Relaxed structures: Fd-3m LaRu2(111) on P-1 Mg2V2O7(001)

3 cells of LaRu2(111) on 3 of Mg2V2O7(001), with [10-1] along [010]; the film is strained by +4.5% and −1.5% in the plane and −1.8% along its normal. The learned potential PET-MAD placed the film on the substrate, for up to three pairs of terminations. DFT then relaxed up to 6 Å on each side of the interface, with the rest of the substrate held and the rest of the film rigid, and the same atoms of each slab alone.

The interface (18 La, 24 Mg, 84 O, 36 Ru and 24 V atoms), relaxed in r2SCAN+rVV10:
186
Lattice="-0.7843 5.3092 0 -14.7689 0 0 0 0 48" pbc="T T F"
O -12.134 3.109 7.336
O -7.211 3.109 7.336
O -2.288 3.109 7.336
O -13.797 0.848 7.604
O -8.874 0.848 7.604
O -3.951 0.848 7.604
Mg -10.739 4.484 7.915
Mg -5.816 4.484 7.915
Mg -0.893 4.484 7.915
V -13.218 2.268 8.293
V -8.295 2.268 8.293
V -3.372 2.268 8.293
O -14.488 3.264 8.875
O -9.565 3.264 8.875
O -4.642 3.264 8.875
O -11.891 5.15 9.285
O -6.968 5.15 9.285
O -2.045 5.15 9.285
O -12.53 2.033 9.959
O -7.607 2.033 9.959
O -2.684 2.033 9.959
V -11.566 0.669 10.61
V -6.643 0.669 10.61
V -1.72 0.669 10.61
Mg -14.031 3.04 11.101
Mg -9.108 3.04 11.101
Mg -4.185 3.04 11.101
O -10.177 1.285 11.387
O -5.254 1.285 11.387
O -0.331 1.285 11.387
O -13.293 4.901 11.542
O -8.37 4.901 11.542
O -3.447 4.901 11.542
O -10.585 3.85 12.373
O -5.662 3.85 12.373
O -0.739 3.85 12.373
O -12.858 2.145 12.625
O -7.935 2.145 12.625
O -3.012 2.145 12.625
Mg -13.925 0.385 12.836
Mg -9.002 0.385 12.836
Mg -4.079 0.385 12.836
V -11.503 2.856 13.398
V -6.58 2.856 13.398
V -1.657 2.856 13.398
O -10.452 1.557 14.092
O -5.529 1.557 14.092
O -0.606 1.557 14.092
O -12.002 3.76 14.673
O -7.079 3.76 14.673
O -2.156 3.76 14.673
O -14.385 5.254 14.844
O -9.462 5.254 14.844
O -4.539 5.254 14.844
V -14.681 1.019 15.646
V -9.758 1.019 15.646
V -4.835 1.019 15.646
Mg -13.207 4.243 16.157
Mg -8.284 4.243 16.157
Mg -3.36 4.243 16.157
O -13.895 2.345 16.324
O -8.972 2.345 16.324
O -4.049 2.345 16.324
O -11.19 0.575 16.576
O -6.267 0.575 16.576
O -1.344 0.575 16.576
O -14.532 5.246 17.416
O -9.609 5.246 17.416
O -4.686 5.246 17.416
O -11.827 3.476 17.668
O -6.904 3.476 17.668
O -1.981 3.476 17.668
Mg -12.515 1.578 17.836
Mg -7.592 1.578 17.836
Mg -2.669 1.578 17.836
V -11.041 4.802 18.346
V -6.118 4.802 18.346
V -1.195 4.802 18.346
O -11.337 0.567 19.148
O -6.414 0.567 19.148
O -1.491 0.567 19.148
O -13.72 2.061 19.32
O -8.797 2.061 19.32
O -3.874 2.061 19.32
O -15.27 4.264 19.9
O -10.347 4.264 19.9
O -5.424 4.264 19.9
V -14.219 2.966 20.594
V -9.296 2.966 20.594
V -4.373 2.966 20.594
Mg -11.012 0.127 21.157
Mg -6.089 0.127 21.157
Mg -1.166 0.127 21.157
O -12.873 3.656 21.4
O -7.931 3.668 21.381
O -3.045 3.703 21.405
O -5.268 1.94 21.616
O -10.21 1.966 21.624
O -0.411 1.955 21.596
O -12.425 0.923 22.437
O -7.486 0.877 22.434
O -0.759 4.506 22.561
O -10.643 4.554 22.62
O -2.52 0.859 22.701
Mg -1.889 2.785 22.74
Mg -6.735 2.734 22.816
Mg -11.671 2.782 22.838
O -5.6 4.488 22.767
V -9.202 5.094 23.362
V -14.226 5.234 23.381
V -4.161 4.97 23.572
O -8.29 3.667 24.003
O -3.039 3.685 24.208
O -13.32 3.882 24.155
O -14.045 0.911 24.57
O -8.8 0.599 24.741
O -6.237 2.372 24.929
O -11.119 2.653 24.948
O -3.772 0.284 25.088
V -7.497 3.343 25.564
V -12.4 3.582 25.653
Mg -10.024 1.372 25.951
Mg -5.133 1.226 26.068
Mg -14.931 1.659 26.055
V -2.877 4.023 26.099
O -1.486 3.056 26.437
O -7.001 4.821 26.365
O -12.024 5.133 26.379
O -1.453 0.298 26.579
O -8.465 2.502 26.805
O -13.287 2.595 26.817
O -4.098 2.822 26.843
La -2.37 1.652 28.353
Ru -4.373 4.116 28.498
La -11.934 0.311 28.629
Ru -8.808 1.439 28.599
La -7.704 4.266 28.615
Ru -13.978 2.665 28.75
Ru -4.687 0.282 30.255
Ru -5.163 2.645 30.28
Ru -2.846 4.468 30.293
Ru -14.723 1.048 30.397
Ru -10.035 2.428 30.359
Ru -15.247 3.939 30.375
Ru -10.315 4.881 30.37
Ru -7.259 1.405 30.451
Ru -12.393 3.037 30.452
La -2.533 1.913 31.947
La -12.117 0.303 32.041
La -7.715 3.91 32.016
Ru -5.763 1.476 32.727
Ru -1.354 4.906 32.742
Ru -10.895 3.248 32.755
La -4.577 4.37 33.034
La -8.996 0.919 33.094
La -14.193 2.64 33.109
Ru -13.816 0.058 34.727
Ru -1.696 0.936 34.723
Ru -4.232 1.828 34.727
Ru -6.88 2.706 34.723
Ru -9.416 3.598 34.727
Ru -12.065 4.476 34.723
Ru -6.508 0.003 34.76
Ru -11.693 1.773 34.76
Ru -2.108 3.543 34.76
La -9.14 1.027 36.329
La -14.325 2.797 36.329
La -4.74 4.567 36.329
Ru -12.366 0.478 36.977
Ru -2.781 2.248 36.977
Ru -7.965 4.018 36.977
La -5.976 1.642 37.393
La -11.16 3.412 37.393
La -1.575 5.182 37.393
Ru -13.276 1.507 39.042
Ru -3.691 3.276 39.042
Ru -8.876 5.046 39.042
Ru -3.47 0.67 39.139
Ru -10.685 0.804 39.144
Ru -8.654 2.44 39.139
Ru -1.101 2.574 39.144
Ru -13.838 4.21 39.139
Ru -6.285 4.343 39.144
La -1.2 0.309 40.626
La -6.384 2.079 40.626
La -11.569 3.849 40.626

The strained slab of Fd-3m LaRu2(111) alone (18 La and 36 Ru atoms), relaxed in r2SCAN+rVV10:
54
Lattice="-0.7843 5.3092 0 -14.7689 0 0 0 0 25.6" pbc="T T F"
La -11.937 0.179 6.813
Ru -8.745 0.756 6.836
La -2.353 1.95 6.813
Ru -13.928 2.526 6.836
La -7.538 3.721 6.813
Ru -4.345 4.296 6.837
Ru -4.693 0.308 8.498
Ru -14.64 0.962 8.503
Ru -7.065 1.121 8.506
Ru -9.876 2.078 8.498
Ru -5.055 2.732 8.504
Ru -12.249 2.89 8.507
Ru -15.061 3.847 8.498
Ru -10.24 4.502 8.503
Ru -2.665 4.66 8.507
La -12.003 0.228 10.206
La -2.418 1.997 10.207
La -7.604 3.768 10.206
Ru -5.629 1.415 10.915
Ru -10.813 3.183 10.915
Ru -1.228 4.953 10.915
La -8.865 0.856 11.251
La -14.049 2.625 11.25
La -4.465 4.396 11.251
Ru -13.669 0.051 12.906
Ru -1.548 0.929 12.902
Ru -11.545 1.766 12.939
Ru -4.084 1.821 12.906
Ru -6.732 2.699 12.902
Ru -1.96 3.536 12.939
Ru -9.269 3.591 12.906
Ru -11.917 4.469 12.902
Ru -7.145 5.306 12.939
La -8.992 1.02 14.508
La -14.177 2.79 14.508
La -4.592 4.56 14.508
Ru -12.218 0.471 15.156
Ru -2.633 2.241 15.156
Ru -7.818 4.011 15.156
La -5.828 1.635 15.572
La -11.012 3.405 15.572
La -1.428 5.175 15.572
Ru -13.128 1.5 17.221
Ru -3.544 3.269 17.221
Ru -8.728 5.039 17.221
Ru -3.322 0.664 17.319
Ru -10.538 0.797 17.323
Ru -8.506 2.433 17.319
Ru -0.953 2.567 17.323
Ru -13.691 4.203 17.319
Ru -6.138 4.337 17.323
La -1.052 0.302 18.805
La -6.237 2.072 18.805
La -11.421 3.842 18.805

The interface (18 La, 24 Mg, 84 O, 36 Ru and 24 V atoms), relaxed in r2SCAN+rVV10:
186
Lattice="-0.7843 5.3092 0 -14.7689 0 0 0 0 48" pbc="T T F"
O -12.134 3.109 7.291
O -7.211 3.109 7.291
O -2.288 3.109 7.291
O -13.797 0.848 7.558
O -8.874 0.848 7.558
O -3.951 0.848 7.558
Mg -10.739 4.484 7.869
Mg -5.816 4.484 7.869
Mg -0.893 4.484 7.869
V -13.218 2.268 8.247
V -8.295 2.268 8.247
V -3.372 2.268 8.247
O -14.488 3.264 8.83
O -9.565 3.264 8.83
O -4.642 3.264 8.83
O -11.891 5.15 9.239
O -6.968 5.15 9.239
O -2.045 5.15 9.239
O -12.53 2.033 9.913
O -7.607 2.033 9.913
O -2.684 2.033 9.913
V -11.566 0.669 10.564
V -6.643 0.669 10.564
V -1.72 0.669 10.564
Mg -14.031 3.04 11.055
Mg -9.108 3.04 11.055
Mg -4.185 3.04 11.055
O -10.177 1.285 11.342
O -5.254 1.285 11.342
O -0.331 1.285 11.342
O -13.293 4.901 11.496
O -8.37 4.901 11.496
O -3.447 4.901 11.496
O -10.585 3.85 12.328
O -5.662 3.85 12.328
O -0.739 3.85 12.328
O -12.858 2.145 12.58
O -7.935 2.145 12.58
O -3.012 2.145 12.58
Mg -13.925 0.385 12.79
Mg -9.002 0.385 12.79
Mg -4.079 0.385 12.79
V -11.503 2.856 13.353
V -6.58 2.856 13.353
V -1.657 2.856 13.353
O -10.452 1.557 14.047
O -5.529 1.557 14.047
O -0.606 1.557 14.047
O -12.002 3.76 14.627
O -7.079 3.76 14.627
O -2.156 3.76 14.627
O -14.385 5.254 14.799
O -9.462 5.254 14.799
O -4.539 5.254 14.799
V -14.681 1.019 15.601
V -9.758 1.019 15.601
V -4.835 1.019 15.601
Mg -13.207 4.243 16.111
Mg -8.284 4.243 16.111
Mg -3.36 4.243 16.111
O -13.895 2.345 16.279
O -8.972 2.345 16.279
O -4.049 2.345 16.279
O -11.19 0.575 16.53
O -6.267 0.575 16.53
O -1.344 0.575 16.53
O -14.532 5.246 17.371
O -9.609 5.246 17.371
O -4.686 5.246 17.371
O -11.827 3.476 17.622
O -6.904 3.476 17.622
O -1.981 3.476 17.622
Mg -12.515 1.578 17.79
Mg -7.592 1.578 17.79
Mg -2.669 1.578 17.79
V -11.041 4.802 18.3
V -6.118 4.802 18.3
V -1.195 4.802 18.3
O -11.337 0.567 19.102
O -6.414 0.567 19.102
O -1.491 0.567 19.102
O -13.72 2.061 19.274
O -8.797 2.061 19.274
O -3.874 2.061 19.274
O -15.27 4.264 19.854
O -10.347 4.264 19.854
O -5.424 4.264 19.854
V -14.219 2.966 20.549
V -9.296 2.966 20.549
V -4.373 2.966 20.549
Mg -11.012 0.127 21.111
Mg -6.089 0.127 21.111
Mg -1.166 0.127 21.111
O -7.94 3.667 21.316
O -3.001 3.675 21.3
O -12.886 3.7 21.372
O -0.344 1.935 21.567
O -10.241 1.962 21.574
O -5.32 1.969 21.575
O -2.608 0.922 22.347
O -12.37 0.862 22.598
O -7.563 0.939 22.578
O -10.626 4.543 22.618
O -0.666 4.492 22.645
O -5.756 4.572 22.592
Mg -11.717 2.782 22.693
Mg -1.815 2.751 22.717
Mg -6.764 2.791 22.77
V -4.329 5.177 23.311
V -14.021 4.988 23.473
V -9.335 5.215 23.506
O -3.359 3.767 23.883
O -8.305 3.811 24.028
O -12.893 3.653 24.169
O -3.901 0.643 24.716
O -1.343 2.416 24.794
O -13.72 0.394 24.883
O -9.101 0.626 24.91
O -6.157 2.555 24.953
V -2.588 3.422 25.426
V -7.412 3.547 25.533
Mg -0.35 1.213 25.947
V -12.615 3.572 25.981
Mg -5.051 1.353 26.09
O -6.908 4.997 26.348
O -11.303 2.574 26.387
O -2.048 4.777 26.354
O -3.574 2.61 26.599
Mg -9.783 1.291 26.66
O -13.899 2.672 26.737
O -8.34 2.772 26.729
O -12.312 5.096 26.684
La -12.601 1.287 28.326
La -2.803 3.754 28.571
La -7.912 4.489 28.551
Ru -9.709 0.598 29.81
Ru -0.437 1.21 29.916
Ru -5.063 1.643 30.09
Ru -2.75 0.86 30.249
Ru -7.463 2.091 30.241
Ru -14.582 3.721 30.248
Ru -5.341 4.128 30.2
Ru -12.193 4.217 30.213
Ru -10.055 2.965 30.259
La -12.254 1.545 31.814
La -7.807 5.041 31.842
La -2.641 3.4 31.864
Ru -3.817 0.42 32.425
Ru -9.071 2.169 32.375
Ru -14.139 3.948 32.522
La -0.557 0.978 32.813
La -5.749 2.701 32.951
La -10.912 4.528 32.967
Ru -5.311 0.037 34.504
Ru -12.619 0.092 34.537
Ru -7.847 0.929 34.5
Ru -10.495 1.807 34.504
Ru -3.034 1.862 34.537
Ru -13.031 2.699 34.5
Ru -8.219 3.632 34.537
Ru -0.911 3.577 34.504
Ru -3.447 4.468 34.5
La -0.433 0.907 36.198
La -5.618 2.677 36.198
La -10.802 4.447 36.198
Ru -11.989 1.494 36.637
Ru -2.405 3.264 36.637
Ru -7.589 5.033 36.637
La -3.572 0.275 37.237
La -8.757 2.045 37.237
La -13.941 3.814 37.237
Ru -13.461 1.142 38.935
Ru -6.13 1.115 38.936
Ru -11.314 2.884 38.936
Ru -3.876 2.912 38.935
Ru -9.061 4.681 38.935
Ru -1.73 4.654 38.936
Ru -11.093 0.458 38.988
Ru -1.509 2.228 38.988
Ru -6.693 3.998 38.988
La -3.494 0.239 40.657
Ru -0.392 0.968 40.666
La -8.678 2.009 40.657
Ru -5.577 2.737 40.666
La -13.863 3.778 40.657
Ru -10.761 4.507 40.666

The strained slab of Fd-3m LaRu2(111) alone (18 La and 36 Ru atoms), relaxed in r2SCAN+rVV10:
54
Lattice="-0.7843 5.3092 0 -14.7689 0 0 0 0 25.6" pbc="T T F"
La -11.617 0.781 6.815
La -2.005 2.595 6.825
La -7.225 4.313 6.827
Ru -12.341 3.893 8.343
Ru -9.384 0.306 8.363
Ru -1.959 0.363 8.363
Ru -4.559 1.221 8.392
Ru -14.554 2.053 8.362
Ru -7.151 2.135 8.366
Ru -9.779 3.01 8.381
Ru -4.962 3.815 8.373
Ru -14.942 4.78 8.386
La -12.168 1.479 10.012
La -2.572 3.232 10.015
La -7.768 5.011 10.006
Ru -9 2.13 10.546
Ru -3.819 0.342 10.552
Ru -14.193 3.896 10.551
La -0.551 0.874 11.101
La -5.733 2.646 11.095
La -10.921 4.42 11.091
Ru -7.844 0.814 12.649
Ru -13.028 2.583 12.649
Ru -3.444 4.353 12.649
Ru -10.492 1.691 12.653
Ru -3.032 1.746 12.686
Ru -8.216 3.516 12.686
Ru -0.908 3.461 12.653
Ru -6.092 5.231 12.653
Ru -13.4 5.286 12.686
La -0.431 0.792 14.347
La -5.615 2.562 14.347
La -10.799 4.331 14.347
Ru -11.986 1.378 14.786
Ru -2.402 3.148 14.786
Ru -7.586 4.918 14.786
La -3.57 0.159 15.386
La -8.754 1.929 15.386
La -13.938 3.699 15.386
Ru -11.091 0.343 17.137
Ru -13.458 1.026 17.084
Ru -6.127 0.999 17.085
Ru -1.506 2.112 17.137
Ru -11.312 2.769 17.085
Ru -3.873 2.796 17.084
Ru -6.691 3.882 17.137
Ru -1.727 4.538 17.085
Ru -9.058 4.566 17.084
La -3.491 0.123 18.806
Ru -0.389 0.852 18.816
La -8.676 1.893 18.806
Ru -5.574 2.622 18.816
La -13.86 3.663 18.806
Ru -10.758 4.392 18.816
